Relaxed surfaces of Th2ZnCdAs2N2 (P4/nmm)

Miller indices refer to the conventional cell with roughly a = 4.1 Å, c = 18.2 Å. A slab's termination, or an adsorbate's site, needn't be the most stable one. Unless it was free, the lattice is the bulk crystal's, which may come from another functional.

A (104) slab (16 As, 8 Cd, 16 N, 16 Th and 8 Zn atoms), relaxed in r2SCAN+rVV10:
64
Lattice="4.1148 0 0 0 24.6419 0 0 0 26.4929" pbc="T T F"
Cd 3.086 9.009 7.75
N 3.086 2.532 8.025
As 3.086 6.216 7.971
N 3.086 15.143 8.072
Zn 3.086 21.136 8.328
As 3.086 18.661 8.425
Th 1.029 3.34 8.675
As 1.029 10.361 8.674
Th 3.086 0.35 8.814
Th 3.086 12.937 8.762
Th 1.029 15.927 8.763
As 1.029 22.353 8.865
Cd 1.029 7.495 9.136
N 1.029 1.218 9.504
N 1.029 13.778 9.5
Zn 1.029 19.724 9.463
Cd 3.086 6.154 10.715
N 3.086 12.405 10.988
Zn 3.086 18.476 10.952
N 3.086 24.538 11.055
As 3.086 3.433 11.276
As 3.086 15.969 11.452
Th 3.086 10.15 11.653
Th 1.029 0.731 11.842
Th 1.029 13.234 11.793
Th 3.086 22.299 11.786
As 1.029 7.513 11.997
As 1.029 19.615 12.054
N 1.029 10.991 12.427
Cd 1.029 4.836 12.462
Zn 1.029 17.119 12.504
N 1.029 23.155 12.549
N 3.086 9.638 13.944
Cd 3.086 3.315 14.031
Zn 3.086 15.674 13.989
N 3.086 21.802 14.066
As 3.086 13.178 14.439
As 3.086 0.638 14.496
Th 3.086 7.42 14.651
Th 1.029 10.494 14.707
Th 3.086 19.559 14.7
Th 1.029 22.643 14.84
As 1.029 16.824 15.04
As 1.029 4.718 15.217
N 1.029 8.255 15.438
Zn 1.029 14.317 15.541
N 1.029 20.388 15.505
Cd 1.029 1.997 15.778
N 3.086 6.933 16.989
Zn 3.086 13.069 17.029
N 3.086 19.015 16.993
Cd 3.086 0.656 17.357
As 3.086 10.44 17.628
Th 1.029 7.801 17.678
Th 3.086 16.866 17.73
Th 1.029 19.856 17.731
Th 3.086 4.811 17.818
As 3.086 22.432 17.819
As 1.029 14.132 18.068
Zn 1.029 11.657 18.165
N 1.029 17.65 18.421
As 1.029 1.935 18.522
N 1.029 5.619 18.468
Cd 1.029 23.784 18.743

A (103) slab (12 As, 6 Cd, 12 N, 12 Th and 6 Zn atoms), relaxed in r2SCAN+rVV10:
48
Lattice="4.1148 0 0 0 22.1066 0 0 0 25.8627" pbc="T T F"
As 3.086 12.194 7.88
N 3.086 8.586 8.007
Cd 3.086 2.506 8.581
Th 1.029 9.476 8.564
Zn 1.029 13.081 8.748
Th 3.086 6.524 9.018
As 3.086 21.926 9.21
As 1.029 3.973 9.321
N 1.029 7.463 9.634
N 3.086 18.365 9.649
Cd 1.029 1.24 10.228
Th 1.029 19.251 10.205
Zn 3.086 12.294 10.384
Th 3.086 16.294 10.642
As 1.029 13.683 11.233
N 1.029 17.206 11.239
N 3.086 6.311 11.305
As 3.086 9.894 11.275
Cd 3.086 0.089 11.958
Th 1.029 7.26 11.977
Zn 1.029 11.238 12.063
Th 3.086 4.179 12.257
As 3.086 19.603 12.816
N 1.029 5.11 12.922
N 3.086 16.125 12.941
As 1.029 1.633 13.046
Th 1.029 17.056 13.605
Zn 3.086 9.998 13.8
Th 3.086 13.975 13.885
Cd 1.029 21.147 13.904
N 3.086 4.029 14.623
As 3.086 7.553 14.629
As 1.029 11.342 14.587
N 1.029 14.924 14.558
Th 1.029 4.941 15.221
Zn 1.029 8.942 15.478
Cd 3.086 19.996 15.635
Th 3.086 1.984 15.658
N 1.029 2.87 16.214
N 3.086 13.772 16.228
As 3.086 17.262 16.541
As 1.029 21.417 16.653
Th 1.029 14.711 16.844
Zn 3.086 8.155 17.115
Th 3.086 11.76 17.299
Cd 1.029 18.73 17.282
N 1.029 12.65 17.856
As 1.029 9.042 17.982

A (106) slab (20 As, 10 Cd, 20 N, 20 Th and 10 Zn atoms), relaxed in r2SCAN+rVV10:
80
Lattice="4.1148 0 0 0 30.7549 0 0 0 26.8474" pbc="T T F"
Cd 1.029 10.033 7.804
N 3.086 1.72 7.978
As 1.029 12.535 7.99
As 1.029 27.706 7.997
N 3.086 17.256 8.06
Zn 1.029 25.49 8.346
Th 3.086 14.934 8.37
Th 3.086 30.17 8.366
As 3.086 5.301 8.607
Cd 3.086 8.106 8.599
Th 1.029 2.383 8.746
Th 1.029 17.876 8.864
As 3.086 20.598 9.031
N 1.029 0.15 9.195
N 1.029 15.658 9.245
Zn 3.086 22.973 9.488
Cd 1.029 6.364 10.011
Zn 1.029 21.299 10.295
As 1.029 24.107 10.268
As 1.029 9.018 10.394
N 3.086 14.081 10.508
N 3.086 29.369 10.526
Th 3.086 11.729 10.62
Th 3.086 27.063 10.76
As 3.086 1.959 11.349
Cd 3.086 4.721 11.296
Th 1.029 14.706 11.407
Th 1.029 30.021 11.422
N 1.029 12.395 11.614
As 3.086 17.454 11.574
Zn 3.086 19.982 11.573
N 1.029 27.705 11.703
Cd 1.029 3.053 12.803
As 1.029 5.74 12.825
N 3.086 10.736 12.797
Zn 1.029 18.385 12.829
As 1.029 20.95 12.806
N 3.086 26.001 12.863
Th 3.086 8.405 13.029
Th 3.086 23.685 13.168
Th 1.029 11.399 13.679
Th 1.029 26.678 13.819
Cd 3.086 1.276 14.044
N 1.029 9.082 13.985
As 3.086 14.134 14.041
Zn 3.086 16.699 14.018
As 3.086 29.344 14.023
N 1.029 24.347 14.05
N 3.086 7.378 15.144
N 3.086 22.689 15.233
Zn 1.029 15.101 15.274
As 1.029 17.63 15.273
Th 3.086 5.063 15.425
Th 3.086 20.377 15.441
As 1.029 2.37 15.499
Cd 1.029 30.362 15.552
Th 1.029 8.021 16.088
Th 1.029 23.355 16.227
N 1.029 5.714 16.321
N 1.029 21.003 16.34
As 3.086 26.065 16.454
As 3.086 10.976 16.579
Zn 3.086 13.785 16.553
Cd 3.086 28.719 16.837
Zn 1.029 12.111 17.359
N 3.086 19.425 17.602
N 3.086 4.179 17.652
As 1.029 14.485 17.816
Th 3.086 17.208 17.984
Th 3.086 1.945 18.101
Cd 1.029 26.977 18.248
As 1.029 29.783 18.24
Th 1.029 4.914 18.481
Zn 3.086 9.593 18.501
Th 1.029 20.15 18.477
N 1.029 17.827 18.787
N 1.029 2.609 18.87
As 3.086 7.378 18.851
As 3.086 22.548 18.857
Cd 3.086 25.051 19.044

A (106) slab (20 As, 10 Cd, 20 N, 20 Th and 10 Zn atoms), relaxed in r2SCAN+rVV10:
80
Lattice="4.1148 0 0 0 30.7549 0 0 0 26.8474" pbc="T T F"
Cd 1.029 10.047 7.836
N 3.086 1.712 7.964
As 1.029 12.535 8.016
As 1.029 27.711 8.024
N 3.086 17.24 8.062
Zn 1.029 25.491 8.338
Th 3.086 30.157 8.349
Th 3.086 14.921 8.375
As 3.086 5.289 8.604
Th 1.029 2.373 8.734
Cd 3.086 8.056 8.682
Th 1.029 17.864 8.866
As 3.086 20.583 9.02
N 1.029 0.145 9.183
N 1.029 15.648 9.251
Zn 3.086 22.962 9.473
Cd 1.029 6.312 10.027
Zn 1.029 21.293 10.281
As 1.029 24.093 10.254
As 1.029 9.007 10.376
N 3.086 14.082 10.52
N 3.086 29.369 10.517
Th 3.086 11.739 10.639
Th 3.086 27.065 10.737
As 3.086 1.958 11.344
Cd 3.086 4.71 11.316
Th 1.029 14.712 11.418
Th 1.029 30.022 11.407
N 1.029 12.399 11.632
As 3.086 17.452 11.575
Zn 3.086 19.982 11.564
N 1.029 27.704 11.692
Cd 1.029 3.049 12.805
As 1.029 5.742 12.836
N 3.086 10.73 12.804
Zn 1.029 18.384 12.828
As 1.029 20.947 12.796
N 3.086 26.002 12.849
Th 3.086 8.396 13.052
Th 3.086 23.688 13.154
Th 1.029 11.396 13.694
Th 1.029 26.687 13.795
Cd 3.086 1.28 14.042
N 1.029 9.081 13.998
Zn 3.086 16.7 14.019
N 1.029 24.354 14.044
As 3.086 29.342 14.011
As 3.086 14.136 14.051
N 3.086 7.38 15.155
N 3.086 22.684 15.215
Zn 1.029 15.102 15.283
As 1.029 17.632 15.272
Th 3.086 5.062 15.441
Th 3.086 20.372 15.43
As 1.029 2.371 15.504
Cd 1.029 30.373 15.532
Th 1.029 8.019 16.111
Th 1.029 23.345 16.208
N 1.029 5.714 16.33
N 1.029 21.001 16.327
As 3.086 26.076 16.471
As 3.086 10.99 16.593
Zn 3.086 13.791 16.566
Cd 3.086 28.772 16.821
Zn 1.029 12.122 17.374
N 3.086 19.435 17.596
N 3.086 4.184 17.665
As 1.029 14.501 17.827
Th 3.086 17.22 17.982
Th 3.086 1.956 18.114
Cd 1.029 27.027 18.166
As 1.029 29.795 18.243
Th 1.029 4.926 18.498
Zn 3.086 9.593 18.51
Th 1.029 20.163 18.473
As 3.086 7.373 18.823
N 1.029 17.844 18.786
As 3.086 22.549 18.831
N 1.029 2.617 18.883
Cd 3.086 25.037 19.011

A (001) slab (8 As, 4 Cd, 8 N, 8 Th and 4 Zn atoms), relaxed in r2SCAN+rVV10:
32
Lattice="5.8193 0 0 0 5.8193 0 0 0 33.9589" pbc="T T F"
Cd 2.91 1.455 8.489
Cd 2.91 4.364 8.489
As 4.828 0 9.163
As 0.991 2.91 9.163
Th 1.435 0 11.387
Th 4.384 2.91 11.387
N 0 1.455 12.523
N 2.91 1.455 12.5
N 0 4.364 12.523
N 2.91 4.364 12.5
Th 4.354 0 13.646
Th 1.466 2.91 13.646
As 1.459 0 15.45
As 4.361 2.91 15.45
Zn 0 1.455 16.976
Zn 2.91 1.455 16.983
Zn 0 4.364 16.976
Zn 2.91 4.364 16.983
As 4.368 0 18.509
As 1.451 2.91 18.509
Th 1.444 0 20.313
Th 4.375 2.91 20.313
N 2.91 1.455 21.436
N 2.91 4.364 21.436
N 0 1.455 21.459
N 0 4.364 21.459
Th 4.345 0 22.572
Th 1.474 2.91 22.572
As 1.918 0 24.796
As 3.901 2.91 24.796
Cd 0 1.455 25.469
Cd 0 4.364 25.469

A (104) slab (24 As, 12 Cd, 24 N, 24 Th and 12 Zn atoms), relaxed in r2SCAN+rVV10 with the first 32 atoms held:
96
Lattice="4.1148 0 0 0 24.6419 0 0 0 32.6175" pbc="T T F"
N 3.086 21.784 13.935
Cd 3.086 3.388 14.012
Zn 3.086 15.709 14.012
N 3.086 9.635 14.089
As 3.086 0.659 14.327
As 3.086 13.196 14.521
Th 3.086 19.564 14.707
Th 1.029 22.632 14.696
Th 1.029 10.48 14.848
Th 3.086 7.413 14.86
As 1.029 16.848 15.034
As 1.029 4.743 15.228
Cd 1.029 2.014 15.543
Zn 1.029 14.335 15.543
N 1.029 20.409 15.466
N 1.029 8.261 15.621
N 3.086 19.035 16.997
Cd 3.086 0.64 17.074
Zn 3.086 12.961 17.074
N 3.086 6.887 17.152
As 3.086 22.553 17.39
As 3.086 10.448 17.584
Th 3.086 16.816 17.77
Th 1.029 19.883 17.758
Th 3.086 4.665 17.922
Th 1.029 7.732 17.91
As 1.029 14.1 18.096
As 1.029 1.995 18.29
N 1.029 17.661 18.528
Zn 1.029 11.587 18.606
Cd 1.029 23.908 18.606
N 1.029 5.512 18.683
Cd 3.086 9.017 7.777
N 3.086 2.581 7.964
As 3.086 6.244 8.011
N 3.086 15.078 8.116
Zn 3.086 21.094 8.261
As 3.086 18.611 8.403
Th 1.029 3.389 8.623
Th 3.086 0.381 8.696
As 1.029 10.352 8.729
Th 3.086 12.88 8.838
Th 1.029 15.87 8.795
As 1.029 22.33 8.769
Cd 1.029 7.526 9.199
N 1.029 1.235 9.396
Zn 1.029 19.685 9.423
N 1.029 13.734 9.571
Cd 3.086 6.199 10.76
Zn 3.086 18.455 10.937
N 3.086 24.543 10.93
N 3.086 12.371 11.079
As 3.086 3.455 11.246
As 3.086 15.935 11.473
Th 1.029 0.737 11.707
Th 3.086 22.286 11.659
Th 3.086 10.122 11.796
Th 1.029 13.208 11.858
As 1.029 19.6 12.017
As 1.029 7.528 12.076
N 1.029 23.159 12.418
Cd 1.029 4.86 12.455
Zn 1.029 17.111 12.485
N 1.029 10.981 12.555
Zn 3.086 10.185 20.132
N 3.086 16.315 20.062
N 3.086 4.137 20.2
Cd 3.086 22.436 20.163
As 3.086 19.768 20.542
As 3.086 7.696 20.601
Th 3.086 14.088 20.759
Th 1.029 17.174 20.822
Th 3.086 1.918 20.911
Th 1.029 5.011 20.959
As 1.029 11.361 21.145
As 1.029 23.842 21.371
N 1.029 14.925 21.539
N 1.029 2.753 21.688
Zn 1.029 8.841 21.681
Cd 1.029 21.097 21.858
N 3.086 13.562 23.047
N 3.086 1.419 23.221
Zn 3.086 7.611 23.195
Cd 3.086 19.77 23.418
As 3.086 4.966 23.849
Th 3.086 11.426 23.822
Th 1.029 14.416 23.78
Th 1.029 2.273 23.921
As 3.086 16.944 23.889
Th 3.086 23.907 23.995
As 1.029 8.685 24.214
Zn 1.029 6.202 24.357
N 1.029 12.218 24.501
As 1.029 21.052 24.607
N 1.029 0.073 24.654
Cd 1.029 18.279 24.841
